Relaxed structures from a DFT study of interstitial H near the interface of SiO2 on Si0.5Ge0.5(001) strained to Si

They can include metastable forms and reference structures, such as a clean host or a free molecule. Learned potentials proposed many of the starting structures, and made any amorphous part.

A periodic cell (Ge44H7O69Si89, charge +1), relaxed in r2SCAN:
209
Lattice="10.8886 0 0 0 10.8886 0 0.5626 0.159 30.5215" pbc="T T T"
O 2.866 8.154 0.129
O 8.383 2.665 0.247
Si 4.397 4.144 0.628
Si 1.692 7.082 0.574
Si 3.935 9.318 0.615
Si 1.316 1.234 0.701
Si 7.502 7.343 0.744
Si 9.137 9.097 0.733
Si 7.286 1.541 0.754
Si 9.452 3.78 0.829
Si 2.799 5.393 1.859
Ge 0.14 8.229 1.949
Ge 5.624 8.225 1.926
Ge 5.726 2.798 2.04
Si 8.314 5.492 1.982
Si 2.812 10.873 1.993
Si 8.283 10.816 2.104
Ge 0.112 2.634 2.167
Ge 4.223 1.383 3.343
Ge 4.21 6.762 3.29
Si 1.539 4.08 3.385
Ge 9.719 6.785 3.41
Si 1.493 9.547 3.417
Ge 9.627 1.259 3.543
Si 7.027 4.156 3.461
Si 6.883 9.547 3.467
Si 2.883 8.172 4.725
Si 2.896 2.761 4.772
Si 8.329 2.759 4.838
Ge 0.176 5.393 4.835
Ge 5.561 5.431 4.815
Si 8.314 8.185 4.772
Ge 0.15 10.804 4.914
Ge 5.537 10.893 4.852
Ge 1.558 1.377 6.205
Ge 6.97 1.388 6.227
Si 4.203 4.079 6.219
Si 9.673 4.062 6.24
Ge 1.577 6.81 6.194
Ge 6.984 6.818 6.202
Si 4.162 9.507 6.2
Si 9.617 9.476 6.252
Ge 0.172 2.74 7.644
Ge 5.593 2.767 7.637
Si 2.877 5.417 7.621
Si 8.308 5.402 7.599
Ge 0.16 8.164 7.618
Ge 5.591 8.212 7.608
Si 2.849 10.851 7.609
Si 8.295 10.856 7.619
Ge 9.648 1.336 9.033
Ge 4.189 1.355 8.999
Si 1.56 4.075 9.035
Si 6.995 4.087 9.036
Ge 4.222 6.802 9.028
Ge 9.66 6.761 9.005
Si 1.521 9.522 9.022
Si 6.954 9.548 9.033
Si 2.899 2.743 10.432
Si 8.313 2.73 10.435
Ge 5.611 5.409 10.445
Ge 11.041 5.379 10.429
Si 2.882 8.211 10.415
Si 8.311 8.167 10.362
Ge 5.56 10.89 10.433
Ge 11.041 10.842 10.451
Ge 1.577 1.349 11.838
Si 9.686 4.027 11.839
Ge 1.584 6.762 11.8
Ge 7.009 6.822 11.83
Si 9.595 9.49 11.78
Si 4.178 9.569 11.84
Ge 6.924 1.399 11.86
Si 4.239 4.068 11.852
Ge 11.032 8.173 13.135
Si 2.932 5.407 13.244
Si 8.305 5.353 13.206
Ge 5.581 8.227 13.18
Si 8.24 10.811 13.16
Ge 11.086 2.711 13.253
Si 2.884 10.892 13.316
Ge 5.575 2.795 13.365
Ge 9.611 1.25 14.502
Ge 9.921 6.524 14.477
Si 1.65 4.027 14.633
Ge 4.275 6.848 14.623
Si 1.477 9.457 14.563
Si 6.885 9.566 14.628
Si 7.026 4.149 14.747
Ge 4.196 1.394 14.826
H 9.035 7.373 15.706
Si 10.933 10.725 15.863
Si 8.388 2.67 15.959
Si 2.823 8.181 15.963
Ge 0.324 5.318 16.107
Ge 5.823 5.712 16.12
Si 3.055 2.977 16.24
Ge 5.64 10.9 16.193
Si 8.044 8.425 16.288
O 1.079 0.891 16.571
Si 10.088 3.59 17.26
Si 7.329 1.21 17.441
Si 4.245 4.608 17.376
Si 1.853 6.606 17.394
Si 3.969 9.634 17.359
Si 9.455 9.83 17.446
Si 0.817 1.985 17.741
O 2.308 2.646 17.717
O 3.083 5.654 17.905
Ge 6.843 7.167 17.871
O 8.465 0.145 17.982
H 3.041 10.607 17.998
H 9.659 4.045 18.593
O 6.791 2.055 18.72
O 5.023 4.03 18.679
O 1.1 7.215 18.696
O 10.021 8.998 18.734
Si 5.25 8.571 18.945
O 0.358 1.168 19.056
Si 6.327 3.437 19.423
O 7.561 4.501 19.45
O 9.588 6.449 19.465
Si 10.652 7.687 19.469
Si 8.02 6.049 19.706
O 5.905 9.846 19.759
O 4.64 7.563 20.081
Si 10.958 1.222 20.651
O 5.871 3.113 20.916
O 9.367 1.164 21.001
O 11.081 8.134 20.956
O 0.703 2.607 21.155
O 4.668 0.797 21.327
O 7.766 6.356 21.284
Si 5.65 10.409 21.27
O 0.742 10.77 21.281
O 3.281 2.986 21.52
Si 4.53 7.683 21.703
Si 4.731 2.354 21.774
O 7.072 10.878 21.842
O 1.598 4.974 21.916
Si 10.971 9.431 21.927
Si 8.624 0.247 22.131
Si 1.8 3.354 22.072
O 3.013 7.299 22.087
O 4.95 9.201 22.105
O 9.389 9.708 22.162
O 5.509 6.654 22.457
Si 7.009 6.119 22.712
Si 2.319 6.065 22.872
O 7.006 4.555 23.148
O 5.222 2.539 23.304
O 0.82 9.137 23.321
O 8.754 0.975 23.556
O 1.532 2.813 23.566
O 3.48 5.235 23.634
O 7.661 6.983 23.91
O 1.317 6.651 23.988
Si 6.228 3.511 24.13
H 1.983 3.21 24.32
Si 0.654 8.035 24.493
O 9.993 7.746 24.739
Si 8.108 1.208 25.014
O 7.232 2.569 24.97
O 5.371 4.388 25.184
Si 3.935 5.116 25.173
Si 8.57 7.221 25.23
O 7.202 10.8 25.418
O 2.775 4.181 25.821
O 4.036 6.577 25.84
O 1.324 8.571 25.842
O 9.338 1.426 26.038
O 8.724 5.811 26.027
O 7.965 8.367 26.207
O 5.444 8.834 26.2
H 2.796 10.579 26.313
Si 6.887 9.559 26.424
O 0.776 2.677 26.664
Si 4.553 7.673 26.919
Si 2.14 9.43 26.944
Si 2.051 3.555 27.122
Si 10.173 2.232 27.154
O 9.377 3.61 27.494
Si 8.981 5.187 27.501
O 3.268 8.419 27.565
O 3.132 2.613 27.863
O 5.287 4.175 27.926
O 6.922 10.183 27.924
O 5.43 6.854 28.02
O 1.641 4.782 28.079
O 1.118 9.971 28.079
O 5.408 1.472 28.248
O 10.196 6.037 28.194
O 7.615 5.351 28.345
O 10.366 1.196 28.392
Si 4.587 2.834 28.527
Si 6.03 5.463 28.599
Si 6.171 0.245 28.993
Si 0.598 5.538 29.047
Si 11.027 10.768 29.085
O 9.913 9.742 29.679
O 1.416 6.732 29.771
H 7.763 7.271 29.836
O 5.102 10.23 29.814
O 7.259 0.918 29.973
O 4.444 3.128 30.117
O 10.933 4.472 30.119
H 2.443 2.278 30.206
O 5.757 5.398 30.205
O 0.937 0.323 30.417

A periodic cell (Ge44H7O69Si89, charge +1), relaxed in r2SCAN:
209
Lattice="10.8886 0 0 0 10.8886 0 0.5626 0.159 30.5215" pbc="T T T"
O 2.863 8.158 0.135
O 8.379 2.668 0.25
Si 4.393 4.143 0.626
Si 1.691 7.083 0.581
Si 3.934 9.32 0.619
Si 1.315 1.236 0.702
Si 9.136 9.098 0.739
Si 7.284 1.542 0.756
Si 9.449 3.782 0.836
Si 7.497 7.346 0.752
Si 2.798 5.394 1.863
Ge 5.619 8.229 1.933
Ge 5.721 2.799 2.042
Si 8.31 5.495 1.989
Ge 0.137 8.23 1.956
Si 2.811 10.877 1.997
Si 8.279 10.82 2.108
Ge 0.108 2.633 2.171
Ge 4.218 1.389 3.35
Ge 4.204 6.765 3.296
Si 1.533 4.084 3.388
Ge 9.712 6.791 3.42
Si 1.488 9.553 3.421
Ge 9.62 1.264 3.55
Si 7.02 4.16 3.465
Si 6.876 9.554 3.473
Si 2.876 8.176 4.732
Si 2.889 2.767 4.779
Si 8.323 2.765 4.845
Ge 0.17 5.397 4.842
Ge 5.555 5.436 4.82
Si 8.304 8.194 4.78
Ge 0.145 10.809 4.92
Ge 5.531 10.899 4.86
Ge 1.549 1.385 6.212
Ge 6.962 1.397 6.236
Si 4.194 4.088 6.225
Si 9.665 4.068 6.249
Ge 1.569 6.817 6.203
Ge 6.974 6.827 6.21
Si 4.154 9.513 6.207
Si 9.605 9.488 6.258
Ge 5.587 2.78 7.643
Si 2.868 5.424 7.632
Si 8.302 5.413 7.606
Ge 0.142 8.171 7.621
Ge 5.577 8.216 7.619
Si 2.84 10.857 7.614
Si 8.288 10.87 7.632
Ge 0.164 2.746 7.656
Ge 4.18 1.368 8.999
Si 1.55 4.084 9.047
Si 6.986 4.104 9.045
Ge 4.206 6.811 9.046
Ge 9.653 6.767 9.019
Si 1.5 9.532 9.021
Si 6.948 9.552 9.038
Ge 9.636 1.352 9.052
Si 2.893 2.751 10.439
Ge 11.035 5.386 10.447
Si 2.832 8.204 10.418
Si 8.302 8.175 10.376
Ge 5.551 10.899 10.429
Si 8.315 2.769 10.453
Ge 5.607 5.423 10.463
Ge 11.032 10.85 10.463
Ge 1.559 1.369 11.847
Ge 6.903 1.43 11.847
Ge 1.543 6.78 11.841
Si 9.61 9.473 11.795
Si 4.122 9.596 11.804
Si 4.228 4.08 11.861
Si 9.665 4.076 11.879
Ge 7.017 6.825 11.857
Ge 5.514 8.235 13.123
Si 8.271 10.857 13.122
Ge 10.971 8.128 13.209
Ge 11.081 2.744 13.262
Si 2.922 5.418 13.252
Si 8.336 5.415 13.288
Si 2.857 10.898 13.317
Ge 5.566 2.805 13.374
Ge 9.618 1.27 14.514
Si 6.721 9.752 14.465
Ge 4.271 6.86 14.633
Si 1.468 9.445 14.561
Si 1.634 4.058 14.658
Ge 9.718 6.715 14.748
Ge 4.174 1.402 14.82
Si 7.026 4.149 14.751
H 7.402 8.448 15.162
Si 10.953 10.735 15.857
Si 8.391 2.673 15.981
Si 2.804 8.165 15.978
Ge 0.298 5.35 16.108
Ge 5.827 5.717 16.119
Si 3.048 2.988 16.245
Ge 5.611 10.909 16.22
Si 8.448 8.038 16.284
O 1.1 0.897 16.567
Si 10.105 3.6 17.268
Si 7.339 1.179 17.433
Si 4.261 4.602 17.379
Si 1.854 6.573 17.42
Si 3.989 9.58 17.373
Si 9.486 9.788 17.402
Si 0.825 1.988 17.739
O 2.319 2.643 17.73
O 3.099 5.635 17.931
Ge 6.944 7.11 17.86
O 8.416 10.92 17.919
H 3.09 10.546 18.064
O 5.076 3.998 18.649
H 9.678 4.013 18.615
O 6.82 1.996 18.739
O 1.13 7.2 18.733
O 10.028 8.955 18.706
Si 5.356 8.558 18.921
O 11.232 1.16 19.042
Si 6.355 3.39 19.424
O 7.606 4.434 19.482
O 9.618 6.416 19.489
Si 10.668 7.666 19.481
Si 8.053 5.987 19.724
O 5.947 9.858 19.741
O 4.762 7.528 20.051
Si 10.953 1.228 20.638
O 5.866 3.087 20.911
O 9.362 1.174 20.994
O 11.074 8.145 20.963
O 0.703 2.614 21.13
O 4.66 0.778 21.316
O 7.792 6.312 21.294
Si 5.663 10.406 21.254
O 0.737 10.78 21.275
O 3.278 2.971 21.524
Si 4.58 7.659 21.668
Si 4.727 2.333 21.772
O 7.069 10.896 21.845
O 1.61 4.976 21.89
Si 10.966 9.446 21.927
O 3.053 7.276 22.016
Si 8.622 0.262 22.131
Si 1.796 3.357 22.057
O 4.975 9.183 22.072
O 9.384 9.722 22.163
O 5.535 6.64 22.464
Si 7.029 6.091 22.721
Si 2.342 6.071 22.834
O 7.01 4.53 23.161
O 5.221 2.516 23.302
O 0.816 9.161 23.322
O 8.755 0.992 23.555
O 1.503 2.829 23.551
O 3.486 5.238 23.618
O 1.346 6.678 23.942
O 7.685 6.961 23.913
Si 6.219 3.489 24.136
H 1.951 3.221 24.308
Si 0.67 8.042 24.481
O 10.016 7.731 24.743
Si 8.112 1.204 25.018
O 7.217 2.553 24.988
O 5.354 4.369 25.181
Si 3.927 5.116 25.161
Si 8.59 7.209 25.234
O 7.219 10.785 25.414
O 2.756 4.196 25.81
O 4.043 6.575 25.83
O 1.347 8.57 25.83
O 9.343 1.426 26.039
O 8.74 5.8 26.033
O 7.98 8.357 26.207
O 5.458 8.824 26.196
H 2.804 10.583 26.326
Si 6.9 9.548 26.424
O 0.779 2.676 26.664
Si 4.561 7.666 26.913
Si 2.149 9.426 26.945
Si 2.053 3.557 27.118
Si 10.178 2.228 27.158
O 9.383 3.604 27.506
Si 8.99 5.181 27.51
O 3.278 8.414 27.563
O 3.144 2.616 27.844
O 5.304 4.168 27.924
O 6.926 10.177 27.923
O 5.436 6.846 28.014
O 1.648 4.775 28.09
O 1.118 9.954 28.078
O 5.411 1.466 28.249
O 10.204 6.034 28.199
O 10.374 1.187 28.391
O 7.624 5.352 28.352
Si 4.593 2.831 28.522
Si 6.038 5.459 28.6
Si 6.175 0.239 28.993
Si 0.604 5.535 29.055
Si 11.033 10.76 29.085
O 9.915 9.74 29.684
O 1.421 6.732 29.775
H 7.757 7.277 29.844
O 5.106 10.225 29.817
O 7.263 0.916 29.973
O 4.441 3.129 30.111
O 10.934 4.474 30.129
H 2.438 2.284 30.209
O 5.756 5.396 30.204
O 0.948 0.316 30.414

A periodic cell (Ge44H7O69Si89, charge +1), relaxed in r2SCAN:
209
Lattice="10.8886 0 0 0 10.8886 0 0.5626 0.159 30.5215" pbc="T T T"
O 2.87 8.152 0.148
O 8.382 2.664 0.257
Si 4.394 4.149 0.614
Si 1.697 7.078 0.596
Si 3.94 9.312 0.641
Si 1.325 1.228 0.709
Si 9.14 9.103 0.748
Si 7.281 1.54 0.761
Si 9.451 3.776 0.849
Si 7.503 7.344 0.765
Si 2.803 5.388 1.876
Ge 5.718 2.803 2.042
Si 8.314 5.491 2.005
Ge 0.14 8.228 1.968
Ge 5.625 8.22 1.956
Si 2.814 10.872 2.016
Si 8.275 10.817 2.121
Ge 0.105 2.616 2.183
Ge 4.206 6.757 3.318
Ge 4.221 1.39 3.364
Si 1.534 4.073 3.401
Ge 9.715 6.789 3.436
Si 1.489 9.548 3.441
Si 7.018 4.156 3.478
Si 6.881 9.548 3.495
Ge 9.615 1.257 3.57
Si 2.891 2.762 4.801
Ge 5.556 5.429 4.845
Si 2.877 8.171 4.754
Si 8.31 8.188 4.806
Si 8.319 2.762 4.865
Ge 0.173 5.392 4.858
Ge 0.142 10.804 4.943
Ge 5.533 10.898 4.879
Ge 1.549 1.38 6.237
Ge 1.57 6.812 6.226
Ge 6.976 6.822 6.235
Si 4.156 9.511 6.229
Ge 6.964 1.392 6.261
Si 4.195 4.082 6.254
Si 9.664 4.066 6.269
Si 9.611 9.479 6.29
Si 8.302 5.407 7.635
Ge 5.579 8.214 7.646
Si 2.84 10.852 7.643
Ge 0.163 2.745 7.68
Ge 5.587 2.771 7.675
Si 2.869 5.422 7.66
Ge 0.154 8.166 7.659
Si 8.288 10.862 7.66
Ge 4.177 1.361 9.034
Ge 9.652 6.764 9.049
Ge 9.64 1.344 9.077
Si 1.548 4.083 9.078
Si 6.988 4.095 9.078
Ge 4.205 6.812 9.075
Si 1.515 9.527 9.068
Si 6.943 9.551 9.074
Si 8.304 8.175 10.408
Si 2.89 2.749 10.472
Si 8.313 2.748 10.483
Ge 5.601 5.419 10.488
Ge 11.034 5.384 10.482
Si 2.859 8.21 10.477
Ge 11.035 10.85 10.499
Ge 5.54 10.895 10.473
Si 9.602 9.488 11.831
Ge 1.568 1.364 11.891
Ge 6.907 1.414 11.889
Si 9.672 4.046 11.902
Si 4.222 4.078 11.896
Ge 1.547 6.781 11.875
Ge 7.008 6.819 11.876
Si 4.159 9.581 11.894
Ge 10.96 8.124 13.229
Ge 5.588 8.248 13.214
Si 8.215 10.811 13.176
Ge 11.088 2.735 13.317
Si 2.91 5.409 13.295
Si 8.33 5.391 13.275
Ge 5.564 2.804 13.406
Si 2.863 10.907 13.382
Ge 9.567 1.265 14.524
Ge 4.277 6.856 14.643
Si 1.448 9.439 14.604
Si 1.623 4.069 14.733
Ge 9.65 6.725 14.725
Si 6.92 9.55 14.674
Si 7.011 4.173 14.774
Ge 4.2 1.415 14.889
Si 10.965 10.809 15.875
Si 8.382 2.699 15.998
Si 2.828 8.187 15.985
Si 8.274 8.178 16.009
Ge 11.145 5.415 16.13
Ge 5.828 5.751 16.166
Ge 5.668 10.891 16.22
Si 3.063 3.002 16.334
O 1.126 1.077 16.427
H 9.317 9.141 16.52
Si 10.068 3.669 17.312
Si 1.826 6.646 17.422
Si 3.995 9.625 17.377
Si 7.32 1.241 17.468
Si 4.233 4.673 17.452
Si 0.804 2.055 17.678
O 2.308 2.631 17.849
Ge 7.001 7.256 17.799
Si 9.933 10.438 17.948
O 3.041 5.69 17.971
H 3.067 10.583 18.049
O 8.463 0.204 18.092
O 6.754 2.118 18.716
H 9.658 4.009 18.686
O 1.107 7.344 18.711
O 5.008 4.122 18.773
O 11.003 0.911 18.852
Si 5.363 8.588 18.902
O 10.077 9.17 18.935
Si 6.332 3.498 19.446
O 7.577 4.551 19.465
O 9.607 6.545 19.485
Si 10.683 7.758 19.538
Si 8.033 6.109 19.7
O 5.96 9.877 19.744
O 4.81 7.527 20.031
Si 10.941 1.157 20.552
O 0.823 2.55 20.749
O 5.919 3.123 20.944
O 9.389 1.173 21.006
O 11.121 8.115 21.05
O 0.771 10.752 21.201
O 4.707 0.794 21.332
O 7.785 6.386 21.291
Si 5.678 10.398 21.258
O 3.314 2.969 21.472
Si 4.582 7.649 21.639
Si 4.767 2.352 21.768
Si 1.786 3.316 21.849
O 1.596 4.939 21.773
O 3.048 7.24 21.945
O 7.101 10.849 21.854
Si 11.018 9.449 21.964
O 4.955 9.18 22.055
Si 8.636 0.266 22.161
O 9.446 9.756 22.208
O 5.519 6.639 22.468
Si 2.312 6.038 22.746
Si 7.028 6.121 22.716
O 7.028 4.556 23.156
O 5.22 2.544 23.306
O 1.308 2.696 23.26
O 0.88 9.208 23.358
O 8.736 1.038 23.558
O 3.425 5.205 23.57
O 1.288 6.662 23.822
O 7.669 6.986 23.919
H 1.652 3.033 24.093
Si 6.219 3.529 24.132
Si 0.679 8.021 24.453
O 10.01 7.761 24.684
Si 8.093 1.236 25.029
O 7.205 2.59 24.999
O 5.333 4.421 25.146
Si 3.888 5.133 25.115
Si 8.599 7.236 25.223
O 7.206 10.811 25.414
O 2.737 4.216 25.792
O 4.005 6.608 25.76
O 1.358 8.457 25.832
O 9.331 1.444 26.04
O 8.775 5.834 26.029
O 8.002 8.391 26.195
O 5.47 8.819 26.167
H 2.739 10.539 26.251
Si 6.899 9.561 26.418
O 0.78 2.677 26.622
Si 4.557 7.662 26.869
Si 2.129 9.384 26.919
Si 2.05 3.564 27.098
Si 10.186 2.239 27.153
O 9.403 3.623 27.497
Si 9.003 5.201 27.507
O 3.293 8.422 27.545
O 3.141 2.621 27.822
O 5.323 4.139 27.9
O 6.916 10.176 27.92
O 5.423 6.815 27.952
O 1.089 9.923 28.038
O 1.628 4.764 28.083
O 10.207 6.047 28.217
O 5.389 1.445 28.253
O 7.624 5.36 28.326
O 10.397 1.191 28.377
Si 4.588 2.823 28.512
Si 6.035 5.446 28.57
Si 6.171 0.233 29.003
Si 0.606 5.532 29.067
Si 11.046 10.754 29.071
O 9.922 9.757 29.694
O 1.438 6.72 29.783
O 5.118 10.213 29.837
H 7.755 7.269 29.859
O 7.263 0.923 29.968
O 4.438 3.138 30.097
O 10.933 4.471 30.139
H 2.454 2.305 30.246
O 5.745 5.4 30.174
O 1.003 0.307 30.371

A periodic cell (Ge44H7O69Si89, net moment 1 μB), relaxed in r2SCAN:
209
Lattice="10.8886 0 0 0 10.8886 0 0.5626 0.159 30.5215" pbc="T T T"
O 2.867 8.154 0.129
O 8.382 2.663 0.244
Si 4.398 4.14 0.623
Si 1.696 7.079 0.581
Si 3.938 9.315 0.62
Si 1.317 1.235 0.704
Si 9.14 9.096 0.737
Si 7.286 1.538 0.755
Si 9.45 3.777 0.835
Si 7.5 7.343 0.752
Si 2.801 5.388 1.862
Ge 5.621 8.223 1.937
Ge 5.722 2.793 2.04
Si 8.311 5.49 1.988
Ge 0.14 8.223 1.955
Si 2.812 10.872 1.997
Si 8.28 10.815 2.108
Ge 0.105 2.628 2.173
Ge 4.205 6.758 3.3
Ge 4.218 1.383 3.351
Si 1.533 4.079 3.389
Ge 9.713 6.785 3.419
Si 1.489 9.546 3.423
Si 7.019 4.154 3.466
Si 6.878 9.549 3.475
Ge 9.618 1.258 3.554
Si 2.874 8.169 4.737
Si 2.888 2.76 4.781
Ge 0.17 5.39 4.845
Ge 5.554 5.428 4.826
Si 8.307 8.188 4.781
Si 8.318 2.758 4.851
Ge 0.142 10.8 4.923
Ge 5.53 10.893 4.863
Ge 1.547 1.376 6.213
Ge 6.958 1.389 6.244
Si 4.191 4.078 6.232
Ge 1.565 6.811 6.209
Ge 6.977 6.822 6.209
Si 4.153 9.505 6.212
Si 9.662 4.061 6.253
Si 9.606 9.476 6.267
Si 2.864 5.415 7.637
Si 8.299 5.409 7.609
Ge 0.144 8.162 7.637
Ge 5.581 8.209 7.621
Si 2.833 10.848 7.619
Si 8.283 10.857 7.638
Ge 0.159 2.732 7.656
Ge 5.578 2.767 7.654
Ge 4.169 1.353 9.011
Si 1.541 4.071 9.048
Si 6.981 4.099 9.045
Ge 4.209 6.805 9.043
Ge 9.645 6.76 9.032
Si 1.501 9.527 9.039
Ge 9.633 1.337 9.055
Si 6.941 9.544 9.053
Si 2.876 2.736 10.448
Si 8.305 2.756 10.444
Si 2.859 8.208 10.426
Si 8.298 8.169 10.395
Ge 5.538 10.89 10.445
Ge 5.597 5.414 10.464
Ge 11.029 5.368 10.451
Ge 11.013 10.832 10.48
Ge 6.91 1.419 11.845
Ge 1.56 6.771 11.811
Si 9.591 9.47 11.832
Ge 1.546 1.351 11.86
Si 9.656 4.044 11.878
Si 4.218 4.064 11.862
Ge 6.999 6.811 11.862
Si 4.147 9.572 11.853
Si 2.909 5.407 13.243
Ge 10.984 8.082 13.182
Ge 5.564 8.24 13.184
Si 8.195 10.828 13.15
Ge 11.053 2.712 13.284
Si 8.319 5.383 13.269
Si 2.837 10.88 13.336
Ge 5.557 2.789 13.367
Ge 9.56 1.244 14.523
Ge 4.265 6.844 14.619
Si 1.428 9.424 14.567
Si 6.863 9.58 14.627
Si 1.588 4.079 14.65
Ge 9.671 6.71 14.701
Ge 4.16 1.399 14.819
Si 7.002 4.144 14.755
H 9.55 9.386 15.097
Si 8.471 8.421 15.866
Si 10.846 10.652 15.886
Si 8.355 2.661 15.989
Si 2.8 8.165 15.953
Ge 11.121 5.365 16.105
Ge 5.854 5.763 16.125
Si 3.039 3.02 16.208
Ge 5.591 10.888 16.183
O 1.041 0.849 16.524
Si 10.083 3.58 17.262
Si 7.27 1.181 17.444
Si 4.234 4.661 17.38
Si 1.805 6.608 17.386
Si 3.972 9.58 17.364
Si 9.413 9.801 17.542
Si 0.814 1.959 17.68
O 2.308 2.62 17.674
Ge 7.046 7.245 17.763
O 3.04 5.663 17.92
O 8.339 10.949 18.017
H 3.054 10.514 18.075
H 9.671 3.968 18.624
O 6.742 2.043 18.725
O 4.987 4.032 18.676
O 1.082 7.283 18.684
Si 5.378 8.561 18.883
O 9.901 8.973 18.865
O 0.363 1.163 19.024
Si 6.302 3.443 19.402
O 7.541 4.499 19.416
O 9.633 6.386 19.513
Si 10.64 7.666 19.509
Si 8.035 6.041 19.674
O 5.94 9.873 19.719
O 4.813 7.521 20.034
Si 10.966 1.216 20.612
O 5.86 3.142 20.911
O 9.375 1.159 20.98
O 11.1 8.108 20.996
O 0.705 2.597 21.137
Si 5.668 10.413 21.227
O 4.686 0.801 21.305
O 7.779 6.328 21.267
O 0.747 10.764 21.251
O 3.279 2.968 21.539
Si 4.599 7.666 21.64
Si 4.74 2.353 21.763
O 7.08 10.877 21.833
O 1.611 4.972 21.885
Si 10.982 9.436 21.919
O 3.07 7.266 21.981
O 4.963 9.197 22.047
Si 8.632 0.25 22.112
Si 1.792 3.351 22.056
O 9.4 9.714 22.165
O 5.544 6.668 22.48
Si 7.042 6.111 22.698
Si 2.355 6.074 22.809
O 7.023 4.551 23.157
O 5.24 2.527 23.295
O 0.829 9.18 23.326
O 8.755 0.989 23.537
O 1.496 2.839 23.557
O 3.494 5.242 23.607
O 1.369 6.691 23.923
O 7.717 6.973 23.891
Si 6.235 3.505 24.123
H 1.95 3.241 24.305
Si 0.693 8.05 24.472
O 10.044 7.729 24.753
Si 8.12 1.211 24.999
O 7.236 2.567 24.976
Si 3.937 5.123 25.147
O 5.363 4.377 25.174
Si 8.607 7.216 25.219
O 7.223 10.799 25.412
O 2.767 4.206 25.806
O 4.05 6.581 25.822
O 1.376 8.569 25.823
O 9.357 1.429 26.017
O 8.742 5.808 26.026
O 7.994 8.368 26.188
O 5.47 8.825 26.189
H 2.819 10.588 26.335
Si 6.911 9.554 26.414
O 0.792 2.677 26.656
Si 4.575 7.666 26.906
Si 2.165 9.425 26.945
Si 10.188 2.227 27.142
Si 2.065 3.56 27.111
O 9.392 3.604 27.488
Si 8.999 5.182 27.498
O 3.296 8.416 27.563
O 3.156 2.615 27.832
O 5.319 4.161 27.916
O 6.934 10.174 27.917
O 5.45 6.841 28.003
O 1.656 4.77 28.09
O 1.123 9.948 28.071
O 5.415 1.458 28.245
O 10.216 6.03 28.187
O 7.636 5.347 28.346
O 10.379 1.181 28.372
Si 4.603 2.828 28.516
Si 6.049 5.454 28.594
Si 6.181 0.233 28.991
Si 0.61 5.531 29.053
Si 11.038 10.758 29.077
O 9.921 9.741 29.68
O 1.426 6.727 29.772
H 7.759 7.276 29.843
O 5.114 10.218 29.813
O 7.269 0.913 29.967
O 4.448 3.129 30.102
O 10.932 4.47 30.122
H 2.446 2.29 30.219
O 5.762 5.392 30.196
O 0.956 0.323 30.398
